Relaxed structures from a DFT study of interstitial H in amorphous Ga-Zn oxide (Ga:Zn = 1:2)

They can include metastable forms and reference structures, such as a clean host or a free molecule. Learned potentials proposed many of the starting structures, and made any amorphous part.

A periodic cell (Ga24HO84Zn48, charge +1), relaxed in HSE06:
157
Lattice="12.5606 0 0 0 12.5606 0 0 0 12.5606" pbc="T T T"
O 2.973 3.324 0.15
Zn 7.925 7.298 0.288
Zn 3.892 9.975 0.304
Zn 5.304 0.216 0.44
O 2.033 10.69 0.446
Ga 5.902 4.879 0.646
O 12.015 3.758 0.699
O 9.522 8.106 0.905
Zn 1.3 4.29 0.956
Ga 8.124 11.68 1.004
O 0.244 0.303 1.071
O 3.644 0.941 1.204
Zn 2.954 6.451 1.303
Zn 0.971 9.279 1.269
O 6.893 0.421 1.443
Ga 11.35 11.737 1.352
O 6.831 6.208 1.603
O 3.779 8.117 1.631
O 11.628 9.925 1.578
Zn 12.49 2.048 1.704
O 7.288 10.21 1.724
Zn 2.254 12.181 1.724
Ga 3.575 2.679 1.843
O 5.387 3.583 1.843
Zn 5.65 7.775 1.937
O 9.655 12.176 1.861
O 4.219 10.761 2.096
Zn 11.079 4.472 2.221
O 1.644 2.854 2.38
Zn 10.304 7.321 2.372
O 1.984 5.556 2.753
Ga 5.847 10.525 2.833
O 11.273 2.615 3.068
O 11.574 6.173 3.116
O 1.196 8.749 3.073
Zn 8.133 9.138 3.084
Zn 3.102 9.291 3.083
O 9.262 4.558 3.179
Zn 6.852 0.801 3.321
Zn 7.782 5.859 3.325
Zn 12.039 9.732 3.494
Zn 9.415 2.711 3.587
O 6.063 8.796 3.568
O 11.785 11.73 3.583
O 3.783 3.235 3.709
Ga 5.57 3.666 3.729
Zn 0.811 6.92 3.7
O 8.844 7.476 3.695
O 2.26 12.275 3.656
Ga 2.148 4.027 3.777
Zn 9.806 11.941 3.878
O 8.763 1.085 4.232
O 6.005 11.767 4.171
O 6.362 5.149 4.434
O 8.707 10.443 4.408
O 6.166 2.139 4.508
Zn 3.933 11.817 4.582
Ga 0.718 12.168 4.594
Zn 12.216 2.657 4.72
Zn 10.315 5.571 4.666
O 3.576 9.866 4.838
O 11.285 9.003 5.03
O 1.353 3.599 5.324
Zn 9.426 8.52 5.429
Zn 5.086 8.759 5.361
O 11.222 4.094 5.539
O 0.356 1.101 5.598
O 1.085 6.752 5.568
O 4.446 6.972 5.619
Zn 7.279 10.997 5.617
Zn 7.995 1.373 5.925
O 0.935 10.815 5.888
Zn 0.351 5.095 6.086
Ga 5.858 5.962 6.058
Zn 5.08 1.763 6.214
O 9.941 6.7 6.16
Zn 2.373 9.707 6.334
O 4.287 12.53 6.34
Ga 11.91 10.031 6.381
Zn 2.748 6.865 6.542
Zn 1.905 1.935 6.598
O 5.856 10.047 6.729
O 10.99 11.605 6.726
O 7.146 7.052 6.832
O 8.641 4.298 7.031
O 8.792 9.492 7.015
O 8.121 12.268 6.989
O 3.582 2.584 7.103
O 6.792 2.036 7.186
O 5.511 4.569 7.227
Zn 11.842 0.708 7.289
Zn 10.549 3.856 7.328
Ga 8.643 6.118 7.455
Zn 11.32 7.12 7.529
O 2.934 8.519 7.598
Ga 9.418 11.115 7.55
Ga 4.946 11.436 7.63
O 2.518 5.294 7.782
Zn 7.127 8.906 7.755
O 11.916 8.931 7.85
Ga 7.078 3.756 7.929
O 12.098 5.293 7.889
O 10.648 2.073 8.014
Ga 3.89 4.1 8.065
O 1.015 1.035 8.178
O 9.756 6.842 8.748
Zn 7.432 0.895 8.772
Ga 1.058 5.342 8.923
O 3.611 11.411 9.028
O 6.105 12.058 8.973
O 7.455 5.351 9.074
Zn 1.787 12.075 9.163
O 10.136 10.927 9.261
Zn 2.896 8.044 9.389
H 5.271 7.928 9.479
Ga 11.574 9.737 9.467
O 7.222 2.832 9.567
O 6.814 8.83 9.642
Zn 0.877 2.187 9.728
Ga 10.175 2.061 9.798
O 1.305 6.956 9.79
O 4.793 7.127 9.787
O 4.107 3.887 9.87
Zn 7.214 7.026 9.886
O 0.587 10.628 9.873
O 8.97 0.724 10.062
O 1.094 4.033 10.212
Ga 4.818 12.092 10.279
O 9.776 3.735 10.484
Ga 10.137 6.867 10.512
Zn 5.585 2.893 10.64
Ga 8.061 4.369 10.582
O 10.706 8.638 10.668
O 1.725 0.687 10.835
O 11.741 1.919 10.777
Ga 9.582 11.738 10.824
O 4.835 1.153 11.188
Zn 2.94 4.604 11.216
O 11.53 5.946 11.258
O 8.511 6.313 11.272
O 3.282 8.715 11.296
Zn 1.559 9.834 11.288
Zn 6.74 9.874 11.298
Zn 11.591 3.955 11.365
Ga 0.563 6.823 11.468
Zn 12.551 0.276 11.607
Ga 4.65 7.479 11.628
O 6.731 4.057 11.839
O 5.187 11.093 11.798
O 8.21 11.068 11.823
Zn 3.009 1.561 11.88
O 11.049 11.608 11.947
O 0.382 8.462 12.21
O 1.776 5.831 12.413
O 6.168 8.241 12.389
O 4.451 5.865 12.525
Zn 10.926 9.071 12.517

A periodic cell (Ga24HO84Zn48, charge -1), relaxed in r2SCAN:
157
Lattice="12.5606 0 0 0 12.5606 0 0 0 12.5606" pbc="T T T"
O 4.486 5.896 0.238
Zn 7.988 7.29 0.232
Zn 1.333 4.127 0.277
Zn 3.93 10.023 0.415
Zn 5.336 0.263 0.547
O 11.986 3.754 0.519
O 2.075 10.721 0.47
Ga 6.013 4.913 0.701
O 9.54 8.187 0.91
O 0.265 0.308 0.968
Ga 8.108 11.63 1.036
O 3.615 1.002 1.107
Zn 1.013 9.261 1.248
Ga 11.384 11.755 1.44
Zn 12.527 2.084 1.529
Zn 2.877 6.495 1.461
O 6.925 0.398 1.56
O 6.935 6.236 1.646
O 3.819 8.191 1.619
O 11.702 9.92 1.632
Ga 3.613 2.774 1.669
Zn 2.259 12.246 1.699
O 5.499 3.533 1.789
O 7.267 10.177 1.797
O 9.636 12.151 1.89
Zn 5.708 7.797 1.987
O 1.664 3.087 2.066
Zn 11.192 4.512 2.14
O 4.206 10.824 2.226
Zn 10.336 7.391 2.374
Ga 5.851 10.546 2.929
O 11.352 2.651 2.954
O 1.259 8.698 3.045
O 2.127 5.811 3.074
O 11.594 6.193 3.112
O 9.331 4.559 3.183
Zn 8.13 9.149 3.171
Zn 3.115 9.318 3.191
Zn 7.842 5.837 3.364
Zn 7.002 0.83 3.464
O 3.751 3.268 3.542
O 11.757 11.824 3.483
Ga 2.12 4.085 3.61
Zn 12.155 9.743 3.555
O 2.301 12.408 3.644
Zn 9.523 2.744 3.688
Ga 5.543 3.672 3.682
O 8.855 7.482 3.719
O 6.024 8.801 3.664
Zn 0.763 6.989 3.889
Zn 9.796 11.951 3.912
O 6.034 11.816 4.239
O 8.904 1.143 4.436
O 6.322 5.184 4.397
O 6.157 2.185 4.475
O 8.682 10.485 4.486
Ga 0.721 12.157 4.505
Zn 12.231 2.583 4.639
Zn 3.935 11.867 4.638
Zn 10.383 5.538 4.672
O 11.201 8.946 4.973
O 3.552 9.931 4.968
O 1.359 3.549 5.167
O 0.83 10.505 5.36
O 11.206 3.973 5.525
Zn 9.391 8.451 5.472
Zn 5.024 8.777 5.487
O 0.363 1.049 5.569
O 4.384 6.973 5.724
Zn 7.253 11.091 5.68
O 0.845 6.78 5.805
Ga 5.849 5.974 6.038
Zn 0.424 4.94 6.121
Zn 5.272 1.71 6.181
O 9.989 6.65 6.168
Ga 11.928 9.943 6.321
Zn 8.662 1.432 6.364
O 4.417 12.521 6.408
Zn 1.943 1.941 6.515
Zn 2.631 6.923 6.606
Zn 2.379 10.014 6.586
O 11.064 11.548 6.721
O 7.148 7.056 6.844
O 5.91 10.034 6.798
O 3.664 2.573 6.894
O 8.679 4.339 7.064
O 8.87 9.385 7.114
O 8.2 12.211 7.064
O 6.972 2.023 7.158
O 5.539 4.586 7.246
Zn 11.864 0.69 7.275
Zn 10.565 3.865 7.365
H 1.843 11.327 7.444
Ga 8.678 6.168 7.527
Zn 11.479 7.058 7.45
O 2.92 8.53 7.647
Ga 9.487 11.037 7.567
Ga 4.978 11.399 7.729
O 10.313 1.912 7.78
O 2.457 5.174 7.762
Ga 7.119 3.758 7.915
O 12.119 5.117 7.901
Zn 7.17 8.917 7.866
O 11.986 8.933 7.861
Ga 3.889 4.016 7.981
O 0.981 1.228 8.112
O 9.94 6.769 8.73
Zn 7.411 0.891 8.8
Ga 1.056 5.247 9.004
O 6.209 11.984 9.048
Zn 1.844 12.07 8.967
O 7.445 5.447 9.057
O 3.715 11.398 9.173
O 10.197 10.983 9.28
Zn 3.052 7.941 9.414
Ga 11.617 9.758 9.482
O 7.289 2.884 9.568
Zn 6.284 6.84 9.554
Ga 10.103 1.959 9.704
O 1.333 6.916 9.746
O 6.705 8.69 9.686
Zn 0.826 2.161 9.779
O 4.095 3.691 9.775
O 0.521 10.788 10.02
O 8.871 0.692 10.148
O 4.453 6.625 10.169
O 9.817 3.705 10.3
O 0.855 3.987 10.346
Ga 4.941 12.037 10.391
Ga 10.127 6.936 10.515
O 11.664 1.57 10.564
Zn 5.66 2.867 10.621
Ga 8.124 4.511 10.573
O 1.781 0.651 10.728
O 10.668 8.707 10.669
Ga 9.564 11.707 10.865
O 4.982 1.137 11.232
Zn 11.501 4.09 11.213
Zn 3.568 4.936 11.181
Zn 1.683 9.897 11.248
O 11.562 6.058 11.285
O 3.359 8.814 11.272
Zn 6.746 9.767 11.298
O 8.683 6.175 11.384
Zn 0.032 12.539 11.43
Ga 0.623 6.888 11.453
Zn 3.089 1.589 11.684
O 6.693 4.176 11.757
Ga 4.599 7.529 11.814
O 8.184 11 11.85
O 5.27 11.083 11.943
O 10.998 11.462 12.025
O 0.433 8.559 12.13
O 1.871 5.935 12.418
O 3.165 3.385 12.453
O 6.197 8.219 12.47
Zn 10.928 9.219 12.509

A periodic cell (Ga24HO84Zn48, charge -1), relaxed in HSE06:
157
Lattice="12.5606 0 0 0 12.5606 0 0 0 12.5606" pbc="T T T"
O 4.501 5.896 0.228
Zn 7.993 7.279 0.23
Zn 1.337 4.134 0.318
Zn 3.923 10.028 0.403
Zn 5.348 0.273 0.524
O 11.991 3.756 0.524
O 2.069 10.723 0.473
Ga 6.018 4.908 0.7
O 9.551 8.166 0.895
O 0.247 0.308 0.973
Ga 8.107 11.633 1.038
O 3.626 1.003 1.108
Zn 0.997 9.276 1.248
Zn 2.893 6.491 1.444
Ga 11.38 11.745 1.439
Zn 12.513 2.084 1.534
O 6.926 0.401 1.554
O 6.931 6.234 1.642
O 3.823 8.186 1.602
O 11.692 9.917 1.643
Ga 3.615 2.769 1.67
Zn 2.271 12.248 1.704
O 5.499 3.539 1.793
O 7.269 10.186 1.803
O 9.638 12.156 1.881
Zn 5.709 7.805 1.97
O 1.663 3.067 2.076
Zn 11.177 4.514 2.136
O 4.205 10.816 2.218
Zn 10.321 7.405 2.39
Ga 5.845 10.552 2.921
O 11.347 2.657 2.96
O 2.122 5.784 3.034
O 1.264 8.7 3.038
O 11.586 6.193 3.102
O 9.322 4.564 3.179
Zn 8.108 9.163 3.202
Zn 3.119 9.317 3.181
Zn 7.834 5.838 3.359
Zn 6.983 0.828 3.462
O 3.754 3.277 3.53
O 11.757 11.823 3.485
Ga 2.122 4.075 3.608
Zn 12.179 9.754 3.57
O 2.292 12.399 3.65
Zn 9.517 2.743 3.658
Ga 5.542 3.673 3.68
O 8.842 7.489 3.722
O 6.017 8.809 3.652
Zn 0.776 6.975 3.853
Zn 9.792 11.962 3.899
O 6.029 11.811 4.232
O 8.893 1.153 4.427
O 6.324 5.174 4.405
O 6.143 2.187 4.471
O 8.679 10.502 4.488
Ga 0.715 12.162 4.511
Zn 12.234 2.598 4.643
Zn 3.93 11.857 4.645
Zn 10.387 5.543 4.668
O 11.197 8.959 4.975
O 3.547 9.925 4.965
O 1.364 3.552 5.164
O 0.816 10.51 5.362
O 11.215 3.988 5.527
Zn 9.4 8.446 5.482
Zn 5.02 8.78 5.485
O 0.355 1.054 5.563
O 4.405 6.969 5.718
Zn 7.252 11.095 5.683
O 0.888 6.765 5.759
Ga 5.856 5.964 6.045
Zn 0.426 4.953 6.115
Zn 5.27 1.723 6.189
O 9.98 6.646 6.176
Ga 11.92 9.948 6.323
Zn 8.648 1.431 6.355
O 4.424 12.527 6.404
Zn 1.942 1.946 6.522
Zn 2.648 6.911 6.595
Zn 2.37 9.996 6.586
O 11.067 11.545 6.746
O 5.904 10.043 6.799
O 3.664 2.58 6.912
O 7.141 7.045 6.867
O 8.677 4.341 7.076
O 8.861 9.398 7.107
O 8.207 12.215 7.067
O 6.975 2.03 7.162
Zn 11.866 0.698 7.274
O 5.544 4.585 7.257
Zn 10.566 3.87 7.358
H 1.844 11.335 7.424
Ga 8.671 6.162 7.535
Zn 11.45 7.062 7.48
O 2.923 8.515 7.642
Ga 9.487 11.039 7.574
Ga 4.98 11.412 7.724
O 10.323 1.923 7.791
O 2.465 5.173 7.772
Ga 7.123 3.757 7.928
O 12.124 5.142 7.893
Zn 7.166 8.928 7.865
O 11.977 8.936 7.86
Ga 3.894 4.019 7.994
O 0.985 1.224 8.109
O 9.92 6.765 8.742
Zn 7.417 0.892 8.805
Ga 1.055 5.251 8.995
O 6.202 11.996 9.042
Zn 1.842 12.064 8.972
O 7.445 5.433 9.073
O 3.721 11.408 9.16
O 10.181 10.963 9.288
Zn 3.058 7.926 9.41
Ga 11.614 9.759 9.482
O 7.291 2.877 9.572
Zn 6.292 6.841 9.551
Ga 10.106 1.96 9.71
O 1.337 6.91 9.75
O 6.718 8.69 9.685
Zn 0.822 2.148 9.779
O 4.105 3.704 9.786
O 0.521 10.775 10.02
O 8.885 0.686 10.144
O 4.464 6.634 10.171
O 9.816 3.694 10.318
O 0.847 3.984 10.316
Ga 4.938 12.041 10.381
Ga 10.13 6.93 10.523
O 11.662 1.567 10.566
Zn 5.667 2.872 10.628
Ga 8.131 4.503 10.583
O 1.78 0.656 10.737
O 10.686 8.693 10.665
Ga 9.564 11.704 10.868
O 4.978 1.136 11.222
Zn 11.513 4.086 11.212
Zn 3.554 4.94 11.189
O 11.569 6.053 11.277
O 3.36 8.812 11.272
Zn 6.747 9.771 11.296
Zn 1.671 9.883 11.259
O 8.691 6.165 11.386
Ga 0.626 6.879 11.45
Zn 0.029 12.549 11.442
Zn 3.094 1.591 11.689
O 6.715 4.159 11.776
Ga 4.603 7.532 11.81
O 8.183 11.011 11.854
O 5.265 11.087 11.927
O 10.995 11.452 12.025
O 0.437 8.539 12.141
O 1.879 5.924 12.403
O 3.159 3.384 12.468
O 6.2 8.217 12.463
Zn 10.928 9.211 12.509

A periodic cell (Ga24HO84Zn48, charge -1), relaxed in r2SCAN:
157
Lattice="12.5606 0 0 0 12.5606 0 0 0 12.5606" pbc="T T T"
Zn 1.328 4.19 0.15
O 4.417 5.939 0.294
O 1.509 6.088 0.276
Zn 7.985 7.277 0.251
O 11.968 3.728 0.507
Zn 3.929 9.99 0.503
O 2.094 10.712 0.52
Ga 5.979 4.934 0.702
Zn 5.198 0.057 0.775
O 0.209 0.331 1.019
O 9.528 8.165 0.966
Ga 8.131 11.708 1.016
O 3.525 1.063 1.108
Zn 0.954 9.283 1.234
O 6.939 0.468 1.488
Zn 0.037 2.142 1.549
Ga 11.339 11.787 1.472
O 6.947 6.209 1.647
Zn 2.829 6.553 1.558
O 11.631 9.953 1.631
Ga 3.591 2.835 1.661
O 3.812 8.263 1.736
O 7.408 10.179 1.745
Zn 2.131 12.311 1.651
O 5.463 3.561 1.774
Zn 5.713 7.768 1.979
O 9.633 12.222 1.963
O 1.685 3.212 2.066
Zn 11.225 4.473 2.146
O 4.472 11.091 2.113
Zn 10.385 7.254 2.32
Ga 6.002 10.507 2.895
O 11.379 2.628 2.974
Zn 8.33 9.114 3.024
O 11.643 6.132 3.133
O 1.134 8.702 3.057
O 9.344 4.549 3.194
O 2.262 5.909 3.285
Zn 3.007 9.112 3.306
Zn 7.068 0.868 3.403
Zn 7.864 5.853 3.392
Zn 11.977 9.709 3.523
O 3.773 3.251 3.57
O 6.143 8.764 3.592
O 11.821 11.728 3.609
O 2.242 12.284 3.579
Zn 9.552 2.744 3.729
Ga 5.558 3.708 3.662
Ga 2.173 4.142 3.655
O 8.96 7.452 3.713
Zn 0.733 6.983 3.977
Zn 9.856 11.964 3.985
O 6.297 11.789 4.155
O 6.304 2.269 4.423
O 6.288 5.252 4.371
Zn 3.985 11.819 4.363
O 8.977 1.129 4.485
O 8.901 10.347 4.464
Zn 12.273 2.574 4.643
Ga 0.786 12.078 4.634
Zn 10.398 5.512 4.685
O 3.651 9.884 4.862
O 11.446 8.932 5.122
O 1.39 3.538 5.179
Zn 5.161 8.736 5.364
O 11.222 3.946 5.541
Zn 9.537 8.499 5.456
O 0.395 1.049 5.599
Zn 7.417 11.03 5.585
O 4.375 7.016 5.804
O 0.79 6.738 5.899
O 1.114 10.761 5.932
O 4.496 0.024 6.046
Ga 5.835 5.98 6.049
Zn 5.318 1.744 6.07
Zn 0.45 4.874 6.188
O 10.027 6.658 6.159
Zn 8.686 1.435 6.39
Zn 1.977 1.878 6.493
Ga 12.126 9.957 6.472
O 6.068 10.005 6.596
Zn 2.605 6.896 6.657
O 11.106 11.527 6.733
O 7.154 7.059 6.82
Zn 2.774 10.045 6.756
O 3.677 2.516 6.879
O 8.675 4.342 7.032
O 8.944 9.339 7.14
O 8.222 12.166 7.069
O 6.967 1.991 7.164
O 5.534 4.544 7.199
Zn 11.818 0.706 7.276
Ga 4.779 11.275 7.33
Zn 10.556 3.876 7.371
Zn 11.535 7.045 7.427
Ga 8.691 6.181 7.492
Ga 9.535 10.997 7.561
O 10.256 1.919 7.759
O 2.453 5.123 7.843
O 2.707 8.437 7.792
Zn 7.181 8.941 7.813
Ga 7.122 3.742 7.891
Ga 3.896 3.956 7.957
O 12.134 5.051 7.957
O 11.998 8.908 7.976
O 0.961 1.181 8.161
Zn 7.274 0.646 8.634
O 9.97 6.725 8.712
O 5.746 12.022 8.843
O 7.434 5.471 9.002
Ga 1.046 5.206 9.089
H 3.383 10.703 9.115
Zn 1.587 12.266 9.247
O 10.189 11.014 9.288
Zn 6.342 6.901 9.53
Zn 3.002 7.814 9.515
O 7.34 2.926 9.56
Ga 11.565 9.759 9.553
Ga 9.893 1.982 9.669
O 4.177 3.54 9.715
O 6.713 8.748 9.658
Zn 0.613 2.214 9.805
O 1.35 6.802 9.93
O 3.167 11.252 9.911
O 8.69 0.647 10.043
O 0.43 10.85 10.054
O 4.528 6.56 10.189
O 9.748 3.715 10.348
O 11.469 1.47 10.447
Ga 4.858 11.986 10.432
O 0.759 3.99 10.461
Ga 8.04 4.538 10.542
Ga 10.059 6.961 10.492
Zn 5.741 2.67 10.574
O 10.522 8.746 10.693
Ga 9.511 11.751 10.831
O 1.587 0.858 10.91
Zn 3.945 4.815 11.12
Zn 1.749 10.006 11.235
O 4.915 1.072 11.25
Zn 11.38 4.173 11.271
O 8.592 6.209 11.342
O 3.321 8.718 11.347
Zn 6.758 9.757 11.324
O 11.462 6.129 11.355
Zn 12.434 0.064 11.501
Ga 0.531 6.954 11.579
Zn 3.09 1.651 11.7
O 6.533 4.241 11.681
Ga 4.615 7.507 11.812
O 8.168 11.03 11.84
O 5.269 11.001 11.93
O 0.362 8.703 12.06
O 10.899 11.513 12.067
O 3.177 3.483 12.42
O 6.194 8.203 12.493
Zn 10.854 9.254 12.515

A periodic cell (Ga24HO84Zn48, charge -1), relaxed in HSE06:
157
Lattice="12.5606 0 0 0 12.5606 0 0 0 12.5606" pbc="T T T"
Zn 1.318 4.193 0.192
Zn 7.988 7.264 0.246
O 4.434 5.936 0.276
O 1.526 6.085 0.254
O 11.962 3.724 0.514
Zn 3.925 9.989 0.465
O 2.089 10.712 0.515
Ga 5.985 4.929 0.7
Zn 5.204 0.054 0.75
O 9.551 8.123 0.926
O 0.2 0.327 1.032
Ga 8.135 11.701 1.022
O 3.531 1.064 1.108
Zn 0.943 9.293 1.225
O 6.939 0.456 1.489
Zn 2.846 6.545 1.54
Ga 11.336 11.774 1.462
Zn 0.019 2.137 1.562
O 6.941 6.208 1.644
O 11.626 9.949 1.635
Ga 3.588 2.829 1.661
O 3.817 8.255 1.717
Zn 2.148 12.303 1.66
O 5.453 3.571 1.776
O 7.417 10.182 1.764
Zn 5.715 7.776 1.962
O 9.639 12.22 1.957
O 1.68 3.195 2.074
Zn 11.207 4.47 2.149
O 4.467 11.077 2.067
Zn 10.358 7.267 2.337
Ga 5.983 10.521 2.871
O 11.374 2.632 2.986
O 1.147 8.703 3.042
O 11.633 6.135 3.122
Zn 8.269 9.129 3.107
O 9.336 4.553 3.195
O 2.27 5.883 3.251
Zn 3.018 9.132 3.276
Zn 7.048 0.864 3.404
Zn 7.856 5.849 3.387
Zn 12.019 9.72 3.53
O 3.773 3.247 3.56
O 6.133 8.781 3.578
O 11.828 11.726 3.619
O 2.246 12.276 3.591
Zn 9.548 2.743 3.714
Ga 5.552 3.708 3.659
Ga 2.176 4.129 3.654
O 8.944 7.458 3.72
Zn 0.75 6.967 3.933
Zn 9.858 11.969 3.976
O 6.26 11.788 4.144
O 6.292 2.272 4.416
O 6.288 5.239 4.378
Zn 3.978 11.821 4.41
O 8.97 1.135 4.482
O 8.883 10.376 4.494
Ga 0.787 12.083 4.642
Zn 12.278 2.586 4.652
Zn 10.406 5.521 4.684
O 3.65 9.883 4.848
O 11.437 8.953 5.118
O 1.392 3.544 5.178
Zn 5.156 8.745 5.364
O 11.229 3.959 5.543
Zn 9.547 8.504 5.474
O 0.398 1.054 5.599
Zn 7.39 11.06 5.592
O 0.829 6.73 5.846
O 4.394 7.012 5.79
O 1.105 10.76 5.93
O 4.516 0.036 6.071
Zn 5.322 1.76 6.082
Ga 5.839 5.971 6.053
Zn 0.447 4.894 6.176
O 10.019 6.658 6.166
Zn 8.69 1.435 6.392
Zn 1.979 1.889 6.507
Ga 12.121 9.959 6.472
Zn 2.618 6.89 6.636
O 6.066 10.01 6.599
O 7.146 7.045 6.841
Zn 2.767 10.034 6.764
O 11.112 11.525 6.76
O 3.679 2.53 6.891
O 8.674 4.345 7.042
O 8.23 12.171 7.075
O 6.979 2.001 7.164
O 5.539 4.546 7.211
O 8.949 9.343 7.152
Zn 11.826 0.708 7.278
Ga 4.773 11.279 7.343
Zn 10.557 3.884 7.365
Ga 8.684 6.176 7.497
Zn 11.502 7.05 7.46
Ga 9.535 11 7.565
O 10.267 1.929 7.766
O 2.711 8.415 7.783
Zn 7.182 8.95 7.809
Ga 7.127 3.743 7.903
O 2.458 5.119 7.851
O 12.137 5.081 7.947
Ga 3.902 3.962 7.971
O 11.992 8.91 7.973
O 0.967 1.179 8.162
Zn 7.278 0.654 8.637
O 9.948 6.717 8.724
O 5.752 12.028 8.845
O 7.433 5.454 9.015
Ga 1.044 5.211 9.079
H 3.384 10.726 9.108
O 10.177 11.004 9.295
Zn 1.583 12.266 9.262
Zn 6.345 6.893 9.52
Zn 3.008 7.798 9.505
Ga 11.56 9.762 9.549
O 7.336 2.914 9.562
Ga 9.899 1.977 9.673
O 4.182 3.555 9.728
O 6.723 8.738 9.653
Zn 0.615 2.208 9.808
O 1.354 6.796 9.93
O 3.172 11.263 9.906
O 8.703 0.643 10.043
O 0.43 10.838 10.046
O 4.533 6.564 10.188
O 11.471 1.47 10.45
O 9.746 3.699 10.359
O 0.748 3.991 10.433
Ga 4.856 11.995 10.422
Ga 8.047 4.524 10.548
Ga 10.057 6.957 10.5
Zn 5.742 2.683 10.592
O 10.535 8.736 10.683
Ga 9.513 11.748 10.836
O 1.586 0.863 10.917
Zn 3.915 4.824 11.127
O 4.91 1.072 11.246
Zn 1.738 9.996 11.234
Zn 11.387 4.17 11.27
O 11.468 6.125 11.342
O 8.597 6.194 11.34
O 3.328 8.717 11.342
Zn 6.763 9.758 11.311
Zn 12.43 0.083 11.519
Ga 0.532 6.945 11.57
Zn 3.091 1.654 11.706
O 6.566 4.217 11.706
Ga 4.623 7.508 11.803
O 8.174 11.034 11.848
O 5.277 11.004 11.902
O 0.361 8.687 12.059
O 10.9 11.516 12.066
O 3.163 3.484 12.434
O 6.198 8.2 12.482
Zn 10.86 9.235 12.511

A periodic cell (Ga24HO84Zn48, charge -1), relaxed in r2SCAN:
157
Lattice="12.5606 0 0 0 12.5606 0 0 0 12.5606" pbc="T T T"
Zn 1.334 4.209 0.128
O 1.562 6.111 0.174
O 4.437 5.883 0.345
Zn 7.986 7.301 0.275
O 11.975 3.771 0.505
Zn 3.914 10.027 0.466
O 2.086 10.754 0.523
Zn 5.274 0.216 0.57
Ga 6.008 4.905 0.73
O 0.192 0.342 1.011
O 9.538 8.187 0.952
Ga 8.121 11.69 1.026
O 3.568 1.048 1.115
Zn 0.944 9.309 1.168
O 6.914 0.442 1.505
Zn 0.016 2.155 1.514
Ga 11.322 11.809 1.469
Zn 2.809 6.548 1.552
O 11.631 9.973 1.617
Ga 3.593 2.826 1.66
O 6.962 6.202 1.66
O 3.847 8.21 1.663
Zn 2.133 12.336 1.657
O 5.495 3.517 1.789
O 7.374 10.174 1.757
Zn 5.718 7.743 2.007
O 9.608 12.215 1.977
O 1.679 3.2 2.051
Zn 11.229 4.506 2.153
Zn 10.393 7.304 2.321
O 4.293 10.891 2.267
Ga 5.956 10.513 2.876
O 11.37 2.651 2.957
O 1.18 8.759 3.005
O 11.65 6.177 3.135
Zn 8.277 9.124 3.076
Zn 3.063 9.324 3.139
O 9.346 4.566 3.199
O 2.24 5.901 3.262
Zn 7.037 0.875 3.416
Zn 7.864 5.853 3.401
Zn 12.024 9.728 3.504
O 3.761 3.272 3.56
Ga 2.147 4.135 3.639
O 6.146 8.766 3.604
O 11.786 11.747 3.602
O 2.222 12.35 3.598
Zn 9.551 2.756 3.733
Ga 5.549 3.705 3.673
O 8.959 7.46 3.72
Zn 0.776 7.053 3.937
Zn 9.822 11.964 3.996
O 6.23 11.797 4.141
O 6.272 5.262 4.369
Zn 3.964 11.832 4.389
O 8.95 1.145 4.487
O 6.281 2.269 4.453
O 8.838 10.372 4.499
Zn 12.251 2.599 4.632
Ga 0.74 12.14 4.611
Zn 10.382 5.567 4.674
O 3.582 9.873 4.873
O 11.413 8.956 5.088
O 1.358 3.578 5.179
Zn 5.125 8.771 5.317
O 11.191 3.978 5.52
Zn 9.513 8.506 5.462
O 0.346 1.084 5.611
Zn 7.329 11.044 5.596
O 0.852 6.784 5.864
O 4.408 7.047 5.88
O 1.025 10.791 5.892
O 4.485 0.019 6.083
Zn 5.288 1.744 6.094
Zn 0.368 4.944 6.117
Ga 5.862 5.982 6.057
O 10.034 6.676 6.185
Zn 8.648 1.434 6.397
Zn 1.93 1.917 6.514
Ga 12.044 9.984 6.454
Zn 2.63 6.776 6.585
O 6.013 9.986 6.629
Zn 2.696 10.256 6.662
O 11.043 11.553 6.729
O 7.177 7.071 6.79
O 3.644 2.539 6.876
O 8.655 4.356 7.037
O 8.159 12.164 7.069
O 6.935 1.988 7.194
O 5.531 4.545 7.195
O 8.944 9.329 7.159
Zn 11.796 0.707 7.31
Zn 10.537 3.879 7.353
Ga 4.713 11.267 7.392
Ga 8.678 6.189 7.508
Zn 11.483 7.086 7.504
Ga 9.48 11.009 7.566
H 3.901 8.489 7.666
O 10.217 1.933 7.753
O 2.958 8.355 7.843
Zn 7.173 8.927 7.81
Ga 7.112 3.746 7.9
O 12.119 5.095 7.919
O 2.481 5.156 7.875
Ga 3.901 3.957 7.974
O 12.02 8.946 7.98
O 0.946 1.189 8.166
Zn 7.212 0.605 8.639
O 9.941 6.733 8.744
O 5.683 11.994 8.866
O 7.409 5.496 9.009
Ga 1.023 5.226 9.061
Zn 1.707 12.306 9.235
O 10.134 11.027 9.287
O 7.359 2.95 9.568
Zn 6.352 6.917 9.635
Ga 11.553 9.814 9.562
Ga 9.836 2.002 9.668
O 4.202 3.534 9.723
Zn 2.972 7.767 9.695
O 6.686 8.768 9.654
Zn 0.551 2.228 9.807
O 1.256 6.873 9.846
O 8.634 0.658 10.038
O 3.076 11.25 9.999
O 0.352 10.962 10.058
O 4.53 6.555 10.275
O 11.41 1.466 10.428
O 9.741 3.742 10.353
O 0.727 4.024 10.431
Ga 4.7 11.915 10.417
Ga 8.033 4.558 10.546
Ga 10.036 6.996 10.522
Zn 5.761 2.646 10.568
O 10.505 8.777 10.683
Ga 9.471 11.773 10.832
O 1.533 0.941 10.925
O 4.914 1.054 11.233
Zn 3.989 4.793 11.153
Zn 1.826 10.177 11.168
Zn 11.367 4.211 11.273
O 8.559 6.236 11.345
Zn 6.723 9.77 11.327
Zn 12.411 0.028 11.438
O 11.445 6.169 11.38
O 3.32 8.703 11.414
Ga 0.513 7.011 11.55
Zn 3.075 1.646 11.684
O 6.544 4.222 11.697
O 8.139 11.036 11.847
Ga 4.597 7.494 11.935
O 0.381 8.772 11.982
O 5.264 11.033 11.968
O 10.848 11.531 12.076
O 3.178 3.471 12.425
O 6.215 8.201 12.498
Zn 10.843 9.307 12.498
